Relaxed structures: F-43m GaP(110) on I41/amd TiO2(112)

4 cells of GaP(110) on 3 of TiO2(112), with [001] along [11-1]; the film is strained by +4.5% and +0.5% in the plane and −0.7% along its normal. The learned potential PET-MAD placed the film on the substrate, for up to three pairs of terminations. DFT then relaxed up to 6 Å on each side of the interface, with the rest of the substrate held and the rest of the film rigid, and the same atoms of each slab alone.

The interface (40 Ga, 96 O, 40 P and 48 Ti atoms), relaxed in r2SCAN+rVV10:
224
Lattice="0 5.4594 0 -16.0597 0 0 0 0 50.4" pbc="T T F"
O -10.784 2.22 6.605
O -5.431 2.22 6.605
O -0.078 2.22 6.605
O -11.97 4.95 6.607
O -6.616 4.95 6.607
O -1.263 4.95 6.607
Ti -11.832 1.005 7.593
Ti -6.478 1.005 7.593
Ti -1.125 1.005 7.593
Ti -10.923 3.733 7.592
Ti -5.57 3.733 7.592
Ti -0.217 3.733 7.592
O -15.993 0.151 8.586
O -10.64 0.151 8.586
O -5.286 0.151 8.586
O -12.113 2.88 8.587
O -6.76 2.88 8.587
O -1.406 2.88 8.587
O -13.38 0.786 8.848
O -8.027 0.786 8.848
O -2.674 0.786 8.848
O -14.726 3.515 8.849
O -9.373 3.515 8.849
O -4.019 3.515 8.849
Ti -13.465 2.453 9.875
Ti -8.112 2.453 9.875
Ti -2.759 2.453 9.875
Ti -14.641 5.182 9.872
Ti -9.287 5.182 9.872
Ti -3.934 5.182 9.872
O -14.734 1.464 10.84
O -9.381 1.464 10.84
O -4.028 1.464 10.84
O -13.372 4.193 10.842
O -8.019 4.193 10.842
O -2.665 4.193 10.842
O -12.069 2.121 11.225
O -6.716 2.121 11.225
O -1.363 2.121 11.225
O -16.037 4.851 11.224
O -10.683 4.851 11.224
O -5.33 4.851 11.224
Ti -10.707 1.102 12.186
Ti -5.353 1.102 12.186
Ti 0 1.102 12.186
Ti -12.045 3.832 12.186
Ti -6.692 3.832 12.186
Ti -1.338 3.832 12.186
O -12.045 0.102 13.159
O -6.692 0.102 13.159
O -1.338 0.102 13.159
O -10.707 2.831 13.159
O -5.353 2.831 13.159
O 0 2.831 13.159
O -14.721 0.79 13.546
O -9.368 0.79 13.546
O -4.015 0.79 13.546
O -13.383 3.52 13.546
O -8.03 3.52 13.546
O -2.677 3.52 13.546
Ti -14.721 2.519 14.519
Ti -9.368 2.519 14.519
Ti -4.015 2.519 14.519
Ti -13.383 5.249 14.519
Ti -8.03 5.249 14.519
Ti -2.677 5.249 14.519
O -13.383 1.519 15.492
O -8.03 1.519 15.492
O -2.677 1.519 15.492
O -14.721 4.249 15.492
O -9.368 4.249 15.492
O -4.015 4.249 15.492
O -10.707 2.208 15.879
O -5.353 2.208 15.879
O 0 2.208 15.879
O -12.045 4.937 15.879
O -6.692 4.937 15.879
O -1.338 4.937 15.879
Ti -12.045 1.207 16.852
Ti -6.692 1.207 16.852
Ti -1.338 1.207 16.852
Ti -10.707 3.937 16.852
Ti -5.353 3.937 16.852
Ti 0 3.937 16.852
O -10.707 0.207 17.825
O -5.353 0.207 17.825
O 0 0.207 17.825
O -12.045 2.937 17.825
O -6.692 2.937 17.825
O -1.338 2.937 17.825
O -13.383 0.895 18.212
O -8.03 0.895 18.212
O -2.677 0.895 18.212
O -14.721 3.625 18.212
O -9.368 3.625 18.212
O -4.015 3.625 18.212
Ti -13.383 2.625 19.185
Ti -8.03 2.625 19.185
Ti -2.677 2.625 19.185
Ti -14.721 5.354 19.185
Ti -9.368 5.354 19.185
Ti -4.015 5.354 19.185
O -14.771 1.628 20.107
O -4.052 1.638 20.123
O -13.362 4.351 20.149
O -2.611 4.376 20.068
O -9.343 1.605 20.186
O -8.068 4.341 20.215
O -1.353 2.245 20.523
O -16.041 4.979 20.523
O -10.757 5.106 20.509
O -12.098 2.266 20.578
O -6.72 2.339 20.615
O -5.391 5.037 20.588
Ti -1.293 3.962 21.437
Ti -16.043 1.235 21.513
Ti -10.756 1.338 21.52
Ti -5.36 1.323 21.491
Ti -11.998 4.082 21.498
Ti -6.739 4.061 21.654
O -10.595 3.076 22.305
O -2.805 3.696 22.521
O -1.18 0.151 22.593
O -11.961 0.287 22.645
O -0.128 2.894 22.55
O -6.507 0.314 22.656
O -14.61 0.939 22.665
O -3.901 0.951 22.722
O -5.473 2.972 22.661
O -13.267 3.694 22.84
O -9.393 1.01 23.003
O -8.128 4.042 23.014
Ti -14.594 2.782 23.631
Ti -3.784 2.764 23.652
Ti -2.628 0.132 23.796
Ti -9.327 2.801 23.773
Ti -13.476 0.087 23.942
Ti -7.918 0.424 23.916
O -7.77 2.028 24.613
O -14.833 4.315 24.649
O -2.657 1.684 24.676
O -13.835 1.695 24.836
O -3.435 4.181 24.83
O -10.481 3.027 25.043
P -0.925 0.015 26.368
P -12.721 5.239 26.444
P -8.805 5.311 26.374
P -5.027 0.235 26.479
Ga -10.759 3.981 26.617
Ga -14.939 4.316 26.649
Ga -3.025 4.427 26.763
Ga -6.793 4.345 26.991
Ga -12.853 1.284 28.256
Ga -8.853 1.29 28.303
Ga -0.897 1.351 28.271
P -14.893 2.603 28.279
P -10.843 2.564 28.431
P -2.909 2.691 28.352
Ga -4.903 1.385 28.479
P -6.896 2.64 28.494
Ga -14.899 4.022 30.222
P -12.896 5.379 30.23
P -0.842 5.409 30.232
Ga -10.89 4.043 30.279
Ga -6.893 4.097 30.348
Ga -2.834 4.062 30.279
P -8.887 5.385 30.258
P -4.86 5.373 30.313
Ga -12.894 1.315 32.176
Ga -8.879 1.315 32.176
Ga -4.864 1.315 32.176
Ga -0.85 1.315 32.176
P -14.902 2.648 32.176
P -10.887 2.648 32.176
P -6.872 2.648 32.176
P -2.857 2.648 32.176
Ga -14.902 4.045 34.084
Ga -10.887 4.045 34.084
Ga -6.872 4.045 34.084
Ga -2.857 4.045 34.084
P -12.894 5.378 34.084
P -8.879 5.378 34.084
P -4.864 5.378 34.084
P -0.849 5.378 34.084
Ga -12.894 1.315 35.991
Ga -8.879 1.315 35.991
Ga -4.864 1.315 35.991
Ga -0.85 1.315 35.991
P -14.902 2.648 35.991
P -10.887 2.648 35.991
P -6.872 2.648 35.991
P -2.857 2.648 35.991
Ga -14.902 4.045 37.899
Ga -10.887 4.045 37.899
Ga -6.872 4.045 37.899
Ga -2.857 4.045 37.899
P -12.894 5.378 37.899
P -8.879 5.378 37.899
P -4.864 5.378 37.899
P -0.849 5.378 37.899
Ga -12.892 1.328 39.786
Ga -8.877 1.328 39.786
Ga -4.862 1.328 39.786
Ga -0.847 1.328 39.786
P -14.902 2.669 39.815
P -10.886 2.669 39.815
P -6.872 2.669 39.815
P -2.857 2.669 39.815
P -12.895 5.372 41.706
P -8.88 5.372 41.706
P -4.865 5.372 41.706
P -0.851 5.372 41.706
Ga -14.901 4.046 41.771
Ga -10.886 4.046 41.771
Ga -6.871 4.046 41.771
Ga -2.856 4.046 41.771
Ga -12.9 1.69 43.216
Ga -8.886 1.69 43.216
Ga -4.871 1.69 43.216
Ga -0.856 1.69 43.216
P -14.908 2.795 43.789
P -10.893 2.795 43.789
P -6.878 2.795 43.789
P -2.864 2.795 43.789

The strained slab of F-43m GaP(110) alone (40 Ga and 40 P atoms), relaxed in r2SCAN+rVV10:
80
Lattice="0 5.4594 0 -16.0597 0 0 0 0 30.72" pbc="T T F"
P -12.891 0.055 6.61
P -8.875 0.056 6.607
P -4.86 0.055 6.607
P -0.845 0.056 6.611
Ga -14.899 4.412 7.184
Ga -10.885 4.413 7.181
Ga -6.87 4.413 7.18
Ga -2.853 4.414 7.181
Ga -12.884 1.306 8.627
Ga -8.869 1.306 8.626
Ga -4.855 1.306 8.625
Ga -0.84 1.306 8.628
P -14.893 2.631 8.694
P -10.878 2.632 8.692
P -6.862 2.634 8.692
P -2.849 2.634 8.691
Ga -14.896 4.046 10.615
Ga -10.881 4.045 10.613
Ga -6.866 4.045 10.614
Ga -2.851 4.046 10.614
P -12.888 5.386 10.584
P -8.873 5.386 10.583
P -4.859 5.387 10.582
P -0.844 5.386 10.583
Ga -12.892 1.301 12.501
Ga -8.877 1.301 12.501
Ga -4.862 1.301 12.501
Ga -0.847 1.301 12.501
P -14.899 2.635 12.501
P -10.884 2.635 12.501
P -6.869 2.635 12.501
P -2.854 2.635 12.501
Ga -14.899 4.031 14.408
Ga -10.884 4.031 14.408
Ga -6.869 4.031 14.408
Ga -2.854 4.031 14.408
P -12.892 5.364 14.408
P -8.877 5.364 14.408
P -4.862 5.364 14.408
P -0.847 5.364 14.408
Ga -12.892 1.301 16.316
Ga -8.877 1.301 16.316
Ga -4.862 1.301 16.316
Ga -0.847 1.301 16.316
P -14.899 2.635 16.316
P -10.884 2.635 16.316
P -6.869 2.635 16.316
P -2.854 2.635 16.316
Ga -14.899 4.031 18.223
Ga -10.884 4.031 18.223
Ga -6.869 4.031 18.223
Ga -2.854 4.031 18.223
P -12.892 5.364 18.223
P -8.877 5.364 18.223
P -4.862 5.364 18.223
P -0.847 5.364 18.223
Ga -12.889 1.314 20.11
Ga -8.875 1.314 20.11
Ga -4.86 1.314 20.11
Ga -0.845 1.314 20.11
P -14.899 2.655 20.139
P -10.884 2.655 20.139
P -6.869 2.655 20.139
P -2.854 2.655 20.139
P -12.893 5.358 22.03
P -8.878 5.358 22.03
P -4.863 5.358 22.03
P -0.848 5.358 22.03
Ga -14.898 4.032 22.095
Ga -10.883 4.032 22.095
Ga -6.868 4.032 22.095
Ga -2.853 4.032 22.095
Ga -12.898 1.676 23.541
Ga -8.883 1.676 23.541
Ga -4.868 1.676 23.541
Ga -0.853 1.676 23.541
P -14.906 2.78 24.113
P -10.891 2.78 24.113
P -6.876 2.78 24.113
P -2.861 2.78 24.113
